Relaxed point defects in Zn3Be4O7 (P21)

Each is one defect in a periodic cell, named by the atoms that it adds and removes. Nearby atoms may have rearranged, and its site needn't be the most stable one. Unless it was free, the lattice is the bulk crystal's, which may come from another functional.

F in place of one O atom (Be32FO55Zn24, charge +1), loosely relaxed in r2SCAN:
112
Lattice="10.0247 0 -0.0035 2.4995 0 10.2984 5.0124 -9.3874 -0.0017" pbc="T T T"
O 5.264 -7.75 0.568
O 10.268 -7.756 0.557
O 5.26 -3.064 0.556
O 10.272 -3.064 0.557
Zn 7.085 -7.056 0.687
Zn 12.088 -7.054 0.688
Zn 2.066 -2.357 0.697
Zn 7.077 -2.356 0.695
Be 5.37 -9.368 0.763
Be 10.381 -9.371 0.757
Be 5.369 -4.678 0.757
Be 10.383 -4.678 0.754
O 6.97 -5.107 0.964
O 11.983 -5.103 0.959
O 1.96 -0.398 0.973
O 6.968 -0.404 0.963
O 4.475 -5.089 2.089
O 9.481 -5.084 2.085
O 4.471 -0.384 2.094
O 9.487 -0.383 2.088
Zn 9.601 -7.047 2.245
Zn 4.58 -2.353 2.247
Zn 9.587 -2.351 2.246
Be 7.89 -9.365 2.284
Be 12.897 -9.365 2.28
Zn 4.551 -7.05 2.25
Be 7.887 -4.658 2.272
Be 12.898 -4.671 2.277
O 7.761 -7.724 2.419
O 12.757 -7.733 2.394
O 2.748 -3.039 2.395
O 7.76 -3.036 2.393
Be 7.08 -6.963 3.622
Be 12.195 -7.039 3.741
O 7.32 -5.367 3.686
O 12.341 -5.365 3.687
Zn 10.493 -4.688 3.736
Be 12.186 -2.369 3.735
Be 7.184 -2.349 3.742
O 2.313 -0.673 3.696
O 7.34 -0.673 3.69
Zn 5.489 -0.041 3.75
Zn 5.456 -4.681 3.758
Zn 10.469 -0.033 3.757
O 5.573 -7.415 3.935
O 10.566 -7.421 3.937
O 5.564 -2.709 3.931
O 10.575 -2.711 3.929
F 8.077 -7.68 4.983
O 13.082 -7.703 4.968
O 3.053 -3.009 4.981
O 8.068 -3.023 4.975
Be 7.963 -4.694 5.077
Be 12.974 -4.702 5.078
Be 2.937 -0.215 5.095
Be 7.965 -0.004 5.08
Be 9.718 -6.973 5.228
Be 14.573 -7.041 5.204
Be 4.564 -2.37 5.209
Be 9.565 -2.355 5.208
O 4.454 -5.361 5.31
O 9.47 -5.366 5.3
O 4.449 -0.665 5.31
O 9.465 -0.669 5.313
O 1.953 -0.364 6.347
O 6.964 -5.078 6.355
O 11.969 -5.067 6.358
O 6.954 -0.364 6.353
Zn 12.087 -7.061 6.54
Be 5.332 -4.687 6.542
Be 10.358 -4.69 6.549
Zn 7.049 -2.358 6.527
Zn 12.056 -2.398 6.547
Be 5.349 -0.002 6.547
Be 10.345 -0.009 6.539
O 10.199 -7.699 6.584
O 15.207 -7.717 6.592
O 5.194 -3.021 6.596
O 10.202 -3.022 6.596
Zn 6.957 -6.996 6.687
O 9.772 -5.383 7.89
O 14.796 -5.393 7.888
O 4.77 -0.687 7.889
O 9.789 -0.69 7.892
Be 9.653 -7.01 8.006
Be 14.636 -7.022 8.017
Zn 7.957 -4.674 8.044
Zn 12.963 -4.701 8.037
Be 4.643 -2.321 8.004
Be 9.651 -2.319 8.003
Zn 2.939 -0.031 8.043
Zn 7.951 -0.026 8.034
O 8.057 -7.446 8.2
O 13.058 -7.44 8.208
O 8.051 -2.723 8.198
O 13.067 -2.731 8.202
O 10.566 -7.452 9.318
O 15.585 -7.449 9.315
O 5.554 -2.751 9.324
O 10.568 -2.753 9.321
Be 7.16 -7.027 9.546
Be 12.164 -7.026 9.531
Be 7.155 -2.329 9.532
Be 12.168 -2.331 9.534
Zn 5.452 -4.703 9.596
Zn 10.464 -4.704 9.592
Zn 5.454 -0.02 9.594
Zn 10.464 -0.02 9.596
O 7.272 -5.414 9.726
O 12.28 -5.411 9.728
O 7.271 -0.717 9.734
O 12.285 -0.715 9.734
